Relaxed structures: BiOI on SnSb2Te4

In the stack, the two sheets are strained by up to about 3% to share a cell.

The stack (Bi24I24O24Sb24Sn12Te48), relaxed in r2SCAN+rVV10:
156
Lattice="12.7847 0 0 -4.6757 15.0528 0 0 0 34.9597" pbc="T T F"
Te 0.032 0.024 6.985
Te 4.294 0.023 6.983
Te 8.557 0.023 6.983
Te 2.059 3.786 6.984
Te 6.322 3.786 6.984
Te 10.583 3.787 6.984
Te 4.086 7.549 6.985
Te 8.348 7.55 6.984
Te -0.176 7.55 6.985
Te -2.41 11.313 6.985
Te 1.852 11.313 6.984
Te 6.114 11.313 6.984
Sb -0.061 2.516 8.646
Sb 4.201 2.518 8.648
Sb 8.461 2.517 8.646
Sb 1.968 6.28 8.647
Sb 6.228 6.28 8.647
Sb 10.489 6.28 8.646
Sb -0.264 10.044 8.646
Sb 3.995 10.044 8.647
Sb 8.256 10.043 8.647
Sb -2.501 13.806 8.646
Sb 1.758 13.808 8.647
Sb 6.02 13.807 8.646
Te 2.102 1.257 10.636
Te 6.364 1.254 10.634
Te 10.626 1.256 10.636
Te -0.134 5.019 10.637
Te 4.126 5.016 10.635
Te 8.389 5.017 10.635
Te -2.368 8.782 10.637
Te 1.893 8.781 10.636
Te 6.154 8.781 10.635
Te -0.339 12.546 10.636
Te 3.922 12.545 10.635
Te 8.184 12.546 10.637
Sn 4.26 -0.001 12.525
Sn 8.526 0 12.53
Sn 12.782 -0.001 12.533
Sn 2.025 3.763 12.528
Sn 6.291 3.765 12.534
Sn 10.551 3.766 12.535
Sn -0.206 7.525 12.528
Sn 4.058 7.528 12.536
Sn 8.316 7.526 12.533
Sn -2.445 11.285 12.532
Sn 1.822 11.291 12.533
Sn 6.083 11.289 12.534
Te -0.08 2.516 14.427
Te 4.184 2.508 14.429
Te 8.449 2.51 14.424
Te 1.948 6.27 14.432
Te 6.213 6.264 14.426
Te 10.47 6.275 14.43
Te -0.281 10.032 14.429
Te 3.984 10.024 14.421
Te 8.246 10.034 14.424
Te -2.514 13.801 14.425
Te 1.75 13.794 14.423
Te 6.015 13.801 14.419
Sb 2.083 1.247 16.408
Sb 10.615 1.249 16.417
Sb 6.346 1.25 16.397
Sb -0.144 5.007 16.427
Sb 4.115 5.009 16.416
Sb 8.382 5.009 16.428
Sb -2.378 8.77 16.429
Sb 1.881 8.769 16.413
Sb 6.147 8.77 16.42
Sb -0.361 12.536 16.398
Sb 3.909 12.536 16.394
Sb 8.171 12.537 16.416
Te 1.98 3.748 18.087
Te 6.245 3.728 18.077
Te 10.51 3.731 18.102
Te -0.233 7.516 18.097
Te 4.036 7.508 18.082
Te 8.292 7.497 18.101
Te -2.468 11.278 18.084
Te 1.802 11.28 18.051
Te 6.066 11.252 18.07
Te -0.462 15.041 18.052
Te 3.81 15.007 18.055
Te 8.068 15.027 18.084
I 8.643 0.822 21.841
I -0.27 2.056 21.791
I 3.618 3.297 21.801
I 7.488 4.576 21.811
I -1.446 5.812 21.799
I 2.413 7.06 21.804
I 6.291 8.333 21.79
I -2.616 9.562 21.803
I 1.24 10.816 21.848
I 5.107 12.106 21.818
I -3.777 13.333 21.793
I 0.11 14.58 21.845
Bi 2.242 0.799 23.666
Bi 6.116 2.055 23.668
Bi 9.99 3.308 23.66
Bi 1.074 4.562 23.661
Bi 4.95 5.816 23.664
Bi 8.823 7.068 23.658
Bi -0.092 8.322 23.662
Bi 3.784 9.576 23.667
Bi 7.655 10.83 23.663
Bi -1.262 12.085 23.667
Bi 2.612 13.341 23.671
Bi 6.484 14.597 23.665
O 0.312 0.171 24.859
O 6.704 0.172 24.906
O 4.182 1.426 24.863
O 10.579 1.424 24.9
O 1.662 2.677 24.896
O 8.055 2.685 24.866
O -0.855 3.934 24.861
O 5.534 3.937 24.9
O 3.015 5.187 24.859
O 9.406 5.191 24.899
O 0.493 6.438 24.899
O 6.882 6.445 24.86
O -2.03 7.694 24.862
O 4.365 7.696 24.898
O 1.845 8.947 24.864
O 8.234 8.954 24.896
O -0.68 10.203 24.904
O 5.714 10.206 24.859
O -3.201 11.457 24.86
O 3.196 11.457 24.904
O 0.674 12.712 24.869
O 7.069 12.715 24.896
O -1.848 13.969 24.9
O 4.549 13.971 24.866
Bi 8.638 0.799 26.097
Bi -0.277 2.054 26.097
Bi 3.596 3.308 26.097
Bi 7.471 4.562 26.097
Bi -1.444 5.815 26.097
Bi 2.426 7.07 26.097
Bi 6.303 8.323 26.097
Bi -2.61 9.576 26.097
Bi 1.259 10.832 26.098
Bi 5.132 12.087 26.098
Bi -3.781 13.341 26.098
Bi 0.091 14.596 26.098
I 2.246 0.796 27.948
I 6.117 2.053 27.948
I 9.991 3.307 27.948
I 1.078 4.558 27.948
I 4.949 5.815 27.948
I 8.82 7.07 27.948
I -0.092 8.321 27.949
I 3.781 9.577 27.948
I 7.651 10.833 27.948
I -1.263 12.086 27.948
I 2.612 13.341 27.948
I 6.484 14.596 27.948
